Relaxed structures from a DFT study of the reaction Si-F + H2 → Si-H + HF of one molecule with one Si-F bond in fluorosilicate glass (SiOF) with 7% F (modelled as Si36F8O68)

They can include metastable forms, forms that only their symmetry keeps from distorting, and reference structures, such as a clean host or a free molecule. Many lattices were held, and may come from another functional. Learned potentials proposed many of the starting structures, and made any amorphous part.

A cell of the film after the gas was taken out (8 F, 68 O and 36 Si atoms), relaxed in r2SCAN+rVV10:
112
Lattice="11.9523 0.2526 0.0195 0.2552 12.1574 0.1109 0.0205 0.1107 12.0461" pbc="T T T"
Si 3.624 1.277 0.14
O 8.904 10.182 0.169
F 4.417 6.947 0.379
O 1.079 8.823 0.637
O 7.95 6.314 0.942
Si 7.47 10.091 0.921
O 9.413 1.052 0.99
O 10.571 8.305 1.106
O 3.875 10.472 1.059
O 3.468 0.82 1.694
O 7.441 8.722 1.763
Si 11.932 8.851 1.818
O 7.257 11.3 1.972
Si 7.622 7.2 2.252
Si 3.428 11.453 2.282
Si 9.811 1.106 2.548
O 11.533 10.275 2.484
O 11.368 0.728 2.736
O 1.88 11.248 2.667
O 6.226 6.737 2.934
O 0.622 7.623 2.906
O 9.536 2.574 3.156
F 3.546 4.414 3.217
Si 0.37 11.23 3.203
O 8.795 7.089 3.356
Si 7.713 11.547 3.499
O 9.183 12.199 3.507
O 4.276 11.1 3.602
F 6.425 0.392 4.035
O 4.447 8.505 3.975
Si 5.484 7.287 4.262
O 7.731 10.178 4.349
O 11.096 6.285 4.367
Si 0.247 7.201 4.418
O 9.042 4.737 4.502
Si 9.118 3.145 4.602
Si 9.494 6.268 4.552
Si 4.055 4.584 4.699
Si 4.264 9.943 4.718
O 0.255 10.998 4.799
O 4.692 6.049 4.91
O 7.644 2.637 5.021
O 5.131 3.429 4.996
O 1.528 6.657 5.227
O 11.566 8.716 5.215
O 6.617 7.915 5.256
Si 6.934 9.477 5.581
O 2.904 9.949 5.572
O 10.157 2.646 5.728
O 2.814 4.439 5.72
O 5.497 10.208 5.736
Si 6.455 3.275 5.886
Si 11.706 10.167 5.907
O 9.149 6.927 5.984
F 6.899 4.728 6.371
Si 1.879 5.573 6.373
O 10.261 10.567 6.507
O 0.069 1.02 6.887
O 7.784 9.66 6.919
O 0.565 4.904 7.004
O 0.828 9.842 7.104
Si 2.407 10.219 7.083
Si 10.642 2.091 7.155
O 6.186 2.403 7.202
F 2.658 6.331 7.522
O 2.554 11.791 7.456
Si 9.265 6.994 7.585
Si 9.236 9.91 7.577
F 2.273 2.186 7.672
Si 1.393 0.878 7.802
O 9.527 1.156 7.847
O 9.787 8.459 8.042
O 10.956 3.338 8.145
O 10.259 5.874 8.148
O 3.277 9.33 8.108
Si 11.487 4.852 8.223
F 7.83 6.767 8.205
Si 6.591 2.32 8.752
O 9.06 10.915 8.819
Si 8.738 0.34 9.01
O 7.189 0.838 9.044
O 7.777 3.383 9.145
O 0.894 0.737 9.316
O 5.297 2.712 9.647
F 0.267 4.783 9.589
Si 3.308 8.969 9.683
O 4.059 7.559 9.925
O 1.757 8.95 10.159
O 9.412 0.572 10.452
O 4.087 10.131 10.492
Si 8.143 3.901 10.649
O 8.566 5.447 10.628
O 4.717 5.111 10.719
Si 0.886 0.629 10.919
O 6.503 7.091 10.886
O 11.17 9.642 10.916
Si 5.253 3.61 11.009
Si 4.938 6.694 10.963
O 9.027 7.959 11.065
O 9.377 3.079 11.257
Si 0.797 9.634 11.253
O 4.583 0.287 11.43
Si 8.005 6.746 11.391
O 1.105 11.214 11.403
O 2.181 1.367 11.509
O 11.549 1.629 11.541
O 6.791 3.707 11.549
Si 9.942 1.604 11.57
Si 9.929 9.079 11.806
Si 4.782 10.834 11.756
O 6.28 10.247 11.904
O 4.303 2.852 12.068

A cell of the film with the gas or its products, at a minimum along the reaction's path (8 F, 2 H, 68 O and 36 Si atoms), relaxed in r2SCAN+rVV10:
114
Lattice="11.5914 -0.0916 -0.1831 -0.0939 12.4355 0.1593 -0.1826 0.161 11.8605" pbc="T T T"
O 4.98 0.051 -0.048
O 10.673 0.769 0.247
F 5.915 7.223 0.22
Si 0.806 7.516 0.205
O 2.019 8.597 0.201
Si 8.901 4.243 0.347
O 1.411 6.036 0.429
O 8.878 11.161 0.531
Si 10.424 11.602 0.54
Si 2.822 5.326 0.711
Si 7.415 10.55 0.724
O 7.782 3.249 0.951
Si 6.217 3.029 1.226
O 2.569 3.822 1.233
O 11.391 7.793 1.226
O 7.513 9.009 1.21
Si 5.486 0.092 1.494
O 9.487 5.146 1.545
Si 6.567 7.749 1.561
O 6.061 1.558 1.831
F 3.569 6.15 1.842
O 6.55 11.404 1.81
O 11.081 11.2 1.95
O 7.39 6.545 2.237
F 5.712 4.082 2.292
F 0.881 2.244 2.403
Si 2.138 3.178 2.643
O 5.399 8.182 2.584
O 4.162 12.283 2.673
Si 8.779 5.937 2.775
Si 11.216 7.7 2.833
O 3.357 2.288 3.197
O 9.75 7.141 3.2
Si 10.724 10.666 3.424
O 11.258 9.15 3.515
O 0.763 6.819 3.631
Si 3.681 0.794 3.706
O 1.734 4.344 3.657
O 9.132 10.857 3.714
O 8.569 4.977 4.061
O 2.314 0.165 4.243
Si 5.251 7.885 4.16
Si 0.946 5.465 4.494
F 5.291 6.332 4.453
O 11.102 4.794 4.736
O 3.854 8.459 4.698
O 6.81 11.749 4.744
O -0.111 11.578 4.768
O 4.786 0.83 4.887
O 6.5 8.581 4.918
Si 8.355 11.366 5.05
Si 9.601 4.436 5.199
O 9.459 2.834 5.301
O 2.009 10.176 5.434
Si 1.37 11.655 5.378
O 9.225 0.2 5.497
Si 5.516 12.024 5.677
O 1.82 5.792 5.808
Si 3.446 9.559 5.807
O 4.555 10.733 5.781
O 8.32 10.124 6.1
Si 7.418 8.794 6.222
Si 9.597 1.556 6.276
O 8.35 7.511 6.401
O 9.316 5.116 6.644
O 11.105 1.51 6.864
O 1.349 12.27 6.864
O 2.99 3.815 7.18
O 6.019 12.373 7.169
Si 2.2 5.22 7.258
O 3.36 8.865 7.254
O 8.533 1.722 7.465
Si 8.913 6.447 7.467
F 6.473 8.953 7.485
Si 0.704 0.79 7.781
O 4.372 1.657 7.859
O 3.059 6.341 8.041
F 0.854 4.95 8.068
O 10.164 7.111 8.225
O 1.038 7.992 8.233
Si 5.468 0.579 8.339
Si 3.172 2.64 8.291
Si 2.655 7.89 8.32
O 1.805 1.795 8.395
O 7.755 6.13 8.548
Si 8.034 2.031 8.946
Si 11.265 8.046 8.909
O 10.861 9.628 8.933
O 7.811 3.603 9.124
O -0.036 12.296 9.095
O 6.64 1.264 9.215
O 4.692 11.878 9.43
Si 7.3 5.038 9.634
O 3.568 3.345 9.688
O 5.689 5.022 9.759
O 3.122 8.316 9.801
Si 0.052 10.911 9.908
O 9.136 1.538 10.011
O 1.608 10.477 10.066
H 8.611 8.932 10.203
F 0.043 2.389 10.396
H 8.162 8.374 10.41
Si 4.505 4.296 10.592
O -0.128 7.687 10.638
Si 2.616 9.458 10.832
Si 10.286 2.073 11.005
Si 4.933 11.401 10.951
O 8.03 5.33 11.062
O 6.433 10.821 11.17
O 10.999 11.016 11.189
O 3.565 5.425 11.263
O 3.888 10.254 11.378
O 9.921 3.51 11.624
O 5.185 3.376 11.738

A cell of the film with the gas or its products, at a minimum along the reaction's path (8 F, 2 H, 68 O and 36 Si atoms), relaxed in r2SCAN+rVV10:
114
Lattice="11.5914 -0.0916 -0.1831 -0.0939 12.4355 0.1593 -0.1826 0.161 11.8605" pbc="T T T"
O 5.01 0.097 -0.015
Si 0.882 7.529 0.247
O 10.757 0.85 0.276
F 6.002 7.303 0.271
O 2.093 8.613 0.255
Si 8.932 4.277 0.437
O 1.495 6.048 0.458
O 8.937 11.266 0.58
Si 10.489 11.688 0.609
Si 2.92 5.377 0.77
Si 7.48 10.637 0.769
O 7.86 3.262 1.093
Si 6.272 3.088 1.238
O 7.601 9.092 1.243
O 2.696 3.876 1.316
O 11.461 7.795 1.264
Si 5.509 0.149 1.529
O 9.528 5.212 1.601
Si 6.644 7.842 1.614
O 6.601 11.49 1.844
O 6.032 1.636 1.854
F 3.636 6.25 1.879
O 11.12 11.32 2.039
F 5.695 4.176 2.229
O 7.454 6.636 2.308
F 0.916 2.357 2.429
O 5.476 8.306 2.619
Si 2.2 3.241 2.711
O 4.192 12.318 2.709
Si 8.834 6.003 2.842
Si 11.284 7.746 2.874
O 3.367 2.303 3.285
O 9.823 7.194 3.26
O 11.332 9.212 3.515
Si 10.766 10.718 3.49
O 1.809 4.413 3.724
O 0.83 6.877 3.694
Si 3.699 0.801 3.758
O 9.174 10.882 3.781
O 8.633 5.03 4.12
Si 5.279 7.907 4.175
O 2.342 0.138 4.281
F 5.26 6.337 4.314
Si 1.007 5.526 4.56
O 3.873 8.486 4.703
O 11.165 4.843 4.796
O 6.843 11.792 4.776
O 4.798 0.832 4.944
O -0.079 11.583 4.873
O 6.509 8.542 5.003
Si 8.379 11.384 5.112
Si 9.661 4.479 5.258
O 9.526 2.873 5.352
Si 1.412 11.661 5.461
O 9.246 0.229 5.557
O 2.051 10.184 5.552
Si 5.553 12.037 5.719
O 4.614 10.73 5.834
O 1.871 5.86 5.883
Si 3.503 9.556 5.85
O 8.303 10.148 6.154
Si 9.638 1.587 6.324
Si 7.397 8.803 6.335
O 8.408 7.556 6.47
O 9.375 5.151 6.707
O 11.142 1.524 6.925
O 1.412 12.314 6.932
F 5.6 6.251 7.037
O 3.033 3.855 7.224
O 6.054 12.397 7.21
Si 2.226 5.249 7.321
O 3.473 8.829 7.288
O 8.574 1.778 7.512
Si 8.992 6.498 7.52
H 6.553 8.965 7.524
Si 0.752 0.827 7.846
O 4.413 1.69 7.909
H 5.354 6.03 7.918
F 0.868 4.954 8.1
O 3.06 6.346 8.171
O 10.264 7.166 8.247
Si 3.218 2.68 8.335
O 1.11 8.089 8.275
Si 5.509 0.608 8.379
Si 2.716 7.925 8.379
O 1.847 1.845 8.453
O 7.905 6.195 8.679
Si 8.068 2.074 8.992
Si 11.337 8.103 8.959
O 10.914 9.677 9.029
O 7.818 3.643 9.174
O 0.031 12.34 9.176
O 6.683 1.289 9.255
O 4.735 11.904 9.471
O 3.63 3.409 9.72
O 5.718 5.138 9.693
Si 7.356 5.087 9.693
O 3.199 8.366 9.85
Si 0.115 10.958 9.996
O 9.17 1.597 10.064
O 1.672 10.517 10.144
F 0.066 2.492 10.403
Si 4.588 4.363 10.594
O -0.045 7.706 10.676
Si 2.686 9.493 10.895
Si 10.33 2.148 11.038
Si 4.987 11.444 10.996
O 7.983 5.325 11.171
O 6.5 10.893 11.21
O 3.675 5.468 11.328
O 11.078 11.072 11.283
O 3.962 10.284 11.438
O 5.375 3.445 11.669
O 9.952 3.578 11.667

A cell of the film after the reaction, with the volatile product taken out (7 F, 1 H, 68 O and 36 Si atoms), relaxed in r2SCAN+rVV10:
112
Lattice="11.5914 -0.0916 -0.1831 -0.0939 12.4355 0.1593 -0.1826 0.161 11.8605" pbc="T T T"
O 5.043 0.085 -0.008
O 10.689 0.815 0.332
F 5.936 7.237 0.279
Si 0.863 7.56 0.261
O 2.071 8.647 0.256
Si 8.951 4.277 0.394
O 1.473 6.083 0.486
O 8.926 11.181 0.578
Si 10.466 11.644 0.605
Si 2.878 5.362 0.764
Si 7.463 10.568 0.758
O 7.838 3.263 0.975
O 7.564 9.018 1.218
Si 6.278 3.046 1.276
O 2.611 3.859 1.282
O 11.442 7.832 1.278
Si 5.542 0.112 1.538
O 9.521 5.173 1.603
Si 6.608 7.776 1.606
O 6.592 11.408 1.848
O 6.129 1.573 1.879
F 3.633 6.176 1.897
O 11.122 11.234 2.013
O 7.426 6.574 2.292
F 0.918 2.284 2.447
F 5.792 4.094 2.357
O 5.457 8.238 2.634
Si 2.179 3.211 2.689
O 4.211 12.31 2.71
Si 8.817 5.971 2.83
Si 11.258 7.733 2.885
O 3.396 2.313 3.234
O 9.791 7.176 3.241
Si 10.762 10.695 3.486
O 11.304 9.18 3.572
Si 3.718 0.817 3.74
O 1.78 4.373 3.711
O 0.802 6.845 3.68
O 9.171 10.882 3.773
O 8.611 5.018 4.121
Si 5.295 7.925 4.207
O 2.349 0.18 4.263
Si 0.987 5.493 4.545
F 5.304 6.367 4.477
O 3.891 8.505 4.732
O 11.144 4.819 4.786
O -0.073 11.603 4.834
O 6.847 11.795 4.78
O 4.81 0.855 4.933
O 6.533 8.6 4.992
Si 8.387 11.398 5.104
Si 9.642 4.475 5.258
O 9.489 2.875 5.364
Si 1.414 11.69 5.427
O 9.261 0.239 5.538
O 2.055 10.213 5.502
Si 5.559 12.062 5.722
O 1.858 5.824 5.86
Si 3.494 9.592 5.856
O 4.612 10.76 5.85
O 8.332 10.172 6.165
Si 9.64 1.587 6.325
Si 7.423 8.836 6.328
O 8.405 7.565 6.456
O 9.367 5.162 6.701
O 11.154 1.545 6.898
O 1.413 12.326 6.904
O 3.029 3.855 7.24
O 6.068 12.425 7.209
Si 2.232 5.254 7.312
O 3.423 8.884 7.301
O 8.592 1.738 7.529
Si 8.957 6.497 7.519
H 6.563 8.968 7.511
Si 0.751 0.83 7.822
O 4.409 1.694 7.904
F 0.881 4.983 8.115
O 3.083 6.377 8.1
Si 3.213 2.677 8.347
O 10.202 7.152 8.3
O 1.075 8.052 8.276
Si 5.516 0.627 8.381
Si 2.689 7.93 8.369
O 1.843 1.836 8.451
O 7.794 6.178 8.6
Si 8.085 2.072 9.002
Si 11.307 8.092 8.968
O 10.891 9.669 9.009
O 0.006 12.329 9.127
O 7.874 3.648 9.161
O 6.681 1.318 9.263
O 4.75 11.914 9.467
O 3.618 3.372 9.746
Si 7.352 5.076 9.682
O 5.741 5.042 9.813
O 3.158 8.358 9.849
Si 0.094 10.958 9.963
O 9.173 1.579 10.081
O 1.651 10.521 10.116
F 0.092 2.389 10.47
Si 4.556 4.323 10.65
O -0.067 7.725 10.693
Si 2.661 9.503 10.88
Si 4.989 11.438 10.989
Si 10.327 2.108 11.074
O 8.08 5.366 11.111
O 6.489 10.85 11.198
O 11.06 11.089 11.248
O 3.617 5.457 11.314
O 3.94 10.294 11.414
O 9.984 3.559 11.671
O 5.226 3.405 11.803

A cell of the film after the gas was taken out (8 F, 68 O and 36 Si atoms), relaxed in r2SCAN+rVV10:
112
Lattice="11.5914 -0.0916 -0.1831 -0.0939 12.4355 0.1593 -0.1826 0.161 11.8605" pbc="T T T"
O 4.986 0.047 -0.05
O 10.67 0.773 0.25
F 5.905 7.214 0.22
Si 0.807 7.517 0.208
O 2.018 8.599 0.201
Si 8.901 4.243 0.348
O 1.412 6.036 0.43
O 8.878 11.161 0.532
Si 10.424 11.605 0.542
Si 2.821 5.323 0.713
Si 7.417 10.545 0.717
O 7.784 3.245 0.951
Si 6.22 3.023 1.227
O 2.563 3.819 1.234
O 11.391 7.793 1.228
O 7.519 8.998 1.187
Si 5.49 0.085 1.493
O 9.487 5.145 1.546
Si 6.568 7.745 1.553
O 6.069 1.55 1.83
F 3.568 6.145 1.846
O 6.549 11.391 1.807
O 11.083 11.204 1.951
O 7.39 6.542 2.235
F 5.714 4.074 2.295
F 0.877 2.243 2.409
Si 2.135 3.176 2.645
O 5.408 8.188 2.581
O 4.163 12.281 2.67
Si 8.778 5.936 2.775
Si 11.214 7.701 2.835
O 3.355 2.286 3.195
O 9.749 7.141 3.2
Si 10.723 10.669 3.423
O 11.255 9.152 3.515
O 0.762 6.82 3.634
Si 3.681 0.792 3.702
O 1.732 4.344 3.658
O 9.131 10.862 3.711
O 8.568 4.978 4.063
O 2.314 0.163 4.24
Si 5.256 7.888 4.156
F 5.293 6.335 4.447
Si 0.945 5.465 4.495
O 11.1 4.796 4.738
O 3.859 8.462 4.696
O 6.809 11.751 4.742
O -0.112 11.578 4.769
O 4.785 0.83 4.884
O 6.503 8.583 4.917
Si 8.355 11.37 5.047
Si 9.6 4.439 5.202
O 9.459 2.837 5.303
O 2.01 10.176 5.432
Si 1.37 11.655 5.377
O 9.225 0.204 5.494
Si 5.516 12.025 5.676
O 1.82 5.79 5.81
Si 3.448 9.56 5.806
O 4.556 10.734 5.783
O 8.323 10.128 6.096
Si 7.421 8.799 6.221
Si 9.598 1.557 6.276
O 8.351 7.514 6.402
O 9.315 5.119 6.646
O 11.106 1.51 6.863
O 1.35 12.271 6.863
O 2.989 3.815 7.183
O 6.021 12.378 7.166
Si 2.198 5.219 7.26
O 3.357 8.863 7.252
O 8.534 1.722 7.466
Si 8.909 6.45 7.47
F 6.48 8.961 7.488
Si 0.704 0.789 7.78
O 4.371 1.657 7.858
O 3.055 6.342 8.042
F 0.85 4.949 8.069
O 10.156 7.115 8.236
O 1.034 7.992 8.235
Si 5.47 0.582 8.337
Si 3.172 2.639 8.293
Si 2.651 7.891 8.32
O 1.804 1.794 8.395
O 7.752 6.134 8.551
Si 8.035 2.035 8.947
Si 11.262 8.048 8.914
O 10.854 9.628 8.94
O 7.811 3.607 9.122
O -0.038 12.295 9.092
O 6.641 1.267 9.215
O 4.695 11.879 9.427
Si 7.298 5.041 9.636
O 3.569 3.341 9.691
O 5.687 5.019 9.761
O 3.118 8.316 9.801
Si 0.048 10.912 9.909
O 9.138 1.542 10.011
O 1.605 10.476 10.064
F 0.046 2.39 10.4
Si 4.506 4.292 10.595
O -0.131 7.687 10.643
Si 2.615 9.459 10.83
Si 4.936 11.399 10.947
Si 10.287 2.076 11.006
O 8.027 5.328 11.065
O 6.437 10.817 11.162
O 11.003 11.023 11.192
O 3.565 5.42 11.267
O 3.888 10.255 11.373
O 9.923 3.513 11.624
O 5.187 3.372 11.741

A cell of the film with the gas or its products, at a minimum along the reaction's path (8 F, 2 H, 68 O and 36 Si atoms), relaxed in r2SCAN+rVV10:
114
Lattice="11.7977 -0.0413 0.3888 -0.0411 11.6705 -0.2597 0.3926 -0.262 12.277" pbc="T T T"
O 0.211 0.317 0.294
Si 7.232 6.856 0.266
Si 2.548 3.983 0.392
O 3.917 4.885 0.421
Si 5.726 9.4 0.405
H 9.22 9.213 0.461
O 2.94 2.453 0.789
O 9.703 4.166 0.913
O 6.291 7.986 0.901
H 8.822 9.685 0.872
O 4.236 9.544 0.966
O 6.657 10.566 1.005
Si 2.696 9.143 1.084
Si 6.503 0.487 1.174
O 9.569 0.857 1.245
O 4.92 0.769 1.277
O 8.165 6.284 1.434
O 1.898 10.514 1.387
Si 0.451 11.2 1.409
O 1.462 4.509 1.458
Si 3.973 1.899 1.897
Si 8.682 4.863 1.956
F 10.63 7.52 1.974
O 7.347 3.942 2.083
O 11.119 10.043 2.079
O 2.463 8.062 2.253
O 7.307 1.144 2.422
O 4.897 3.116 2.419
Si 8.904 1.104 2.678
F 0.416 0.591 2.845
Si 6.058 4.005 3.043
Si 10.77 8.747 2.967
Si 1.238 4.549 3.07
F 5.568 5.508 3.125
O 3.183 1.34 3.196
O 9.471 2.394 3.408
O 9.375 4.981 3.416
O 1.227 6.083 3.527
Si 1.596 7.644 3.541
F 9.241 -0.098 3.646
O 0.209 8.488 3.569
O 2.428 3.773 3.845
O 9.421 8.897 3.82
O 11.658 3.787 3.879
Si 10.075 3.698 4.134
Si 2.816 2.316 4.444
O 6.404 3.502 4.538
O 2.423 7.987 4.875
O 7.621 10.32 5.155
O 6.339 0.982 5.274
O 1.597 1.724 5.275
Si 8.809 9.241 5.269
O 4.111 2.457 5.405
Si 5.714 2.449 5.546
O 9.723 3.605 5.699
F 5.132 10.489 5.77
Si 6.507 11.264 5.817
F 8.198 7.911 5.869
O 0.303 11.3 5.884
O 9.946 9.749 6.29
Si 2.043 8.238 6.416
Si 0.759 1.149 6.507
O 0.5 8.722 6.519
F 6.037 2.894 7.027
O 3.024 9.371 6.998
Si 11.38 10.002 6.987
O 11.266 2.028 7.144
Si 9.895 2.871 7.128
O 2.224 6.865 7.246
O 8.682 1.846 7.428
O 6.896 -0.065 7.606
O 1.649 1.193 7.843
O 9.908 4.005 8.264
Si 3.716 9.885 8.354
Si 7.902 0.864 8.454
Si 1.693 6.016 8.508
O 5.224 9.309 8.549
O 11.179 10.37 8.549
O 3.779 -0.178 8.633
O 2.543 4.648 8.612
O 11.936 5.644 8.688
Si 2.748 1.004 8.986
O 9.502 6.438 9.144
O 8.939 -0.092 9.225
O 3.587 2.346 9.232
Si 10.494 5.16 9.214
O 7.087 7.58 9.304
O 7.069 1.68 9.569
O 2.824 9.339 9.608
Si 9.936 10.514 9.57
O 9.256 9.057 9.717
Si 3.324 3.844 9.767
Si 5.764 8.387 9.768
O 1.924 6.851 9.88
Si 8.623 7.581 9.864
O 4.744 4.551 10.128
F 1.969 0.629 10.313
O 4.507 7.453 10.256
Si 2.953 7.953 10.445
O 10.684 4.523 10.699
O 10.482 11.096 10.967
Si 7.323 2.085 11.108
O 2.415 3.773 11.134
O 6.161 9.289 11.063
O 8.688 2.935 11.181
O 8.604 7.207 11.43
O 11.118 2.014 11.647
Si 5.481 4.459 11.577
O 6.099 2.964 11.679
Si 10.171 3.339 11.673
O 6.672 5.503 11.812
O 7.444 0.764 12.031
O 2.578 8.208 11.983
Si 11.016 0.522 12.296

A cell of the film with the gas or its products, at a minimum along the reaction's path (8 F, 2 H, 68 O and 36 Si atoms), relaxed in r2SCAN+rVV10:
114
Lattice="11.7977 -0.0413 0.3888 -0.0411 11.6705 -0.2597 0.3926 -0.262 12.277" pbc="T T T"
O 0.187 0.302 0.317
Si 7.203 6.903 0.282
Si 2.57 4.032 0.385
O 3.943 4.93 0.407
Si 5.686 9.412 0.431
O 2.954 2.494 0.757
O 9.67 4.179 0.935
O 6.209 7.98 0.936
O 4.204 9.6 1.009
O 6.66 10.563 0.995
Si 2.685 9.112 1.102
Si 6.491 0.487 1.181
O 4.907 0.777 1.293
O 9.562 0.896 1.277
O 8.129 6.3 1.439
O 1.804 10.428 1.406
Si 0.363 11.122 1.406
O 1.49 4.562 1.456
Si 3.95 1.915 1.886
Si 8.646 4.882 1.971
F 10.566 7.44 2.038
O 10.992 9.971 1.98
O 7.312 3.961 2.105
O 2.488 8.016 2.266
O 7.288 1.143 2.435
O 4.866 3.123 2.439
Si 8.882 1.113 2.707
F 0.307 0.454 2.893
Si 10.723 8.716 2.961
Si 6.026 4.012 3.069
Si 1.215 4.577 3.06
O 3.106 1.366 3.158
F 5.533 5.512 3.168
O 9.341 4.996 3.431
O 9.422 2.402 3.463
O 1.162 6.103 3.547
Si 1.578 7.654 3.542
O 0.216 8.54 3.516
F 9.223 -0.1 3.66
O 11.633 3.789 3.814
O 2.398 3.806 3.852
O 9.409 8.882 3.863
Si 10.06 3.717 4.138
Si 2.762 2.331 4.423
O 6.366 3.492 4.56
O 2.392 8.005 4.882
O 1.526 1.76 5.247
O 7.602 10.316 5.17
O 6.3 0.968 5.285
Si 8.796 9.245 5.307
O 4.062 2.43 5.382
Si 5.663 2.431 5.55
O 9.765 3.659 5.717
F 5.124 10.478 5.827
Si 6.495 11.262 5.841
F 8.191 7.919 5.923
O 0.266 11.339 5.901
O 9.923 9.775 6.326
Si 2.017 8.255 6.424
Si 0.732 1.187 6.512
O 0.479 8.753 6.521
F 5.958 2.869 7.04
O 3.004 9.376 7.02
Si 11.363 10.033 7.01
O 11.25 2.069 7.206
Si 9.886 2.925 7.151
O 2.192 6.874 7.243
O 8.653 1.912 7.417
O 6.914 -0.047 7.618
O 1.675 1.227 7.81
O 9.868 4.061 8.288
Si 3.703 9.889 8.373
Si 7.905 0.911 8.452
Si 1.683 6.015 8.506
O 2.546 4.652 8.597
O 5.215 9.32 8.559
O 11.189 10.398 8.577
O 3.757 -0.175 8.661
O 11.923 5.65 8.706
Si 2.73 1.018 8.988
O 8.979 -0.009 9.214
O 9.509 6.481 9.25
O 3.577 2.351 9.259
Si 10.482 5.188 9.257
O 7.09 7.601 9.331
O 7.058 1.702 9.576
O 2.823 9.331 9.633
Si 9.931 10.565 9.578
O 9.215 9.125 9.696
Si 3.329 3.861 9.762
Si 5.752 8.389 9.774
O 1.922 6.84 9.882
Si 8.616 7.647 9.915
O 4.759 4.554 10.11
O 4.505 7.424 10.225
F 1.907 0.647 10.29
Si 2.961 7.932 10.447
O 10.69 4.532 10.73
O 10.445 11.123 10.998
Si 7.324 2.096 11.116
O 2.423 3.83 11.132
O 6.098 9.285 11.087
O 8.703 2.923 11.183
H 11.682 7.933 11.392
O 8.569 7.368 11.505
Si 5.502 4.491 11.558
H 11.272 8.51 11.626
O 11.132 2.033 11.685
O 6.119 2.998 11.689
Si 10.17 3.348 11.699
O 6.697 5.544 11.764
O 7.427 0.775 12.04
O 2.62 8.157 11.995
Si 11.003 0.542 12.325

A cell of the film with the gas or its products, at a minimum along the reaction's path (8 F, 2 H, 68 O and 36 Si atoms), relaxed in r2SCAN+rVV10:
114
Lattice="11.7977 -0.0413 0.3888 -0.0411 11.6705 -0.2597 0.3926 -0.262 12.277" pbc="T T T"
O 0.176 0.294 0.327
Si 7.22 6.908 0.281
Si 2.576 4.052 0.396
O 3.953 4.948 0.413
Si 5.679 9.416 0.449
O 2.953 2.514 0.773
O 9.695 4.17 0.94
O 6.248 7.993 0.943
O 4.196 9.571 1.026
O 6.645 10.574 1.014
Si 2.663 9.112 1.118
Si 6.479 0.498 1.186
O 4.896 0.785 1.295
O 9.553 0.917 1.284
O 8.198 6.314 1.406
O 1.798 10.436 1.433
Si 0.348 11.12 1.424
O 1.498 4.582 1.469
Si 3.95 1.927 1.897
Si 8.667 4.881 1.964
O 10.972 9.987 2.012
O 7.314 3.995 2.092
H 10.443 7.529 2.09
O 2.466 8.007 2.272
O 7.276 1.165 2.433
O 4.878 3.135 2.438
Si 8.87 1.13 2.712
F 0.305 0.476 2.895
Si 10.673 8.69 2.947
Si 6.029 4.034 3.062
Si 1.218 4.578 3.073
F 5.535 5.535 3.147
O 3.122 1.379 3.176
O 9.363 5.014 3.42
O 9.402 2.425 3.465
Si 1.55 7.657 3.549
O 0.181 8.519 3.508
O 1.148 6.099 3.568
F 9.202 -0.078 3.672
O 11.638 3.779 3.817
O 2.402 3.812 3.864
O 9.39 8.909 3.903
Si 10.063 3.727 4.141
Si 2.778 2.342 4.441
O 6.38 3.526 4.553
O 2.369 8.018 4.885
O 7.588 10.34 5.198
O 6.322 1.008 5.301
O 1.554 1.761 5.274
Si 8.789 9.277 5.343
O 4.083 2.462 5.392
Si 5.683 2.47 5.556
O 9.759 3.68 5.718
F 5.102 10.536 5.829
Si 6.486 11.296 5.857
O 0.281 11.352 5.937
F 8.188 7.961 5.988
Si 2.003 8.262 6.43
O 9.914 9.821 6.36
Si 0.74 1.204 6.533
O 0.467 8.763 6.533
F 5.982 2.927 7.038
O 2.999 9.378 7.026
Si 11.362 10.05 7.036
Si 9.884 2.935 7.149
O 11.253 2.089 7.191
O 2.178 6.878 7.244
O 8.656 1.914 7.413
O 6.896 -0.023 7.638
O 1.659 1.265 7.848
O 9.859 4.06 8.295
Si 3.684 9.898 8.383
Si 7.908 0.923 8.458
Si 1.672 6.024 8.512
O 2.539 4.661 8.605
O 5.199 9.33 8.581
O 11.193 10.399 8.608
O 3.74 -0.165 8.664
O 11.912 5.651 8.704
Si 2.73 1.037 9.01
O 8.982 -0.001 9.217
O 9.483 6.474 9.239
O 3.588 2.366 9.274
Si 10.476 5.191 9.258
O 7.057 7.587 9.362
O 7.069 1.725 9.581
O 2.8 9.345 9.639
Si 9.924 10.566 9.59
O 9.184 9.13 9.677
Si 3.331 3.879 9.769
Si 5.724 8.398 9.798
O 1.912 6.845 9.884
Si 8.597 7.651 9.885
O 4.762 4.577 10.114
F 1.923 0.67 10.322
O 4.478 7.445 10.257
Si 2.924 7.949 10.461
O 10.679 4.536 10.733
O 10.41 11.115 11.021
Si 7.323 2.105 11.124
O 2.432 3.849 11.142
O 6.099 9.291 11.105
O 8.702 2.928 11.208
O 8.609 7.378 11.5
Si 5.506 4.508 11.56
O 11.133 2.021 11.676
O 6.122 3.016 11.693
Si 10.179 3.34 11.699
F 11.224 7.859 11.701
O 6.712 5.559 11.763
H 10.311 7.688 11.878
O 7.411 0.777 12.04
O 2.587 8.176 12.007
Si 10.995 0.534 12.334
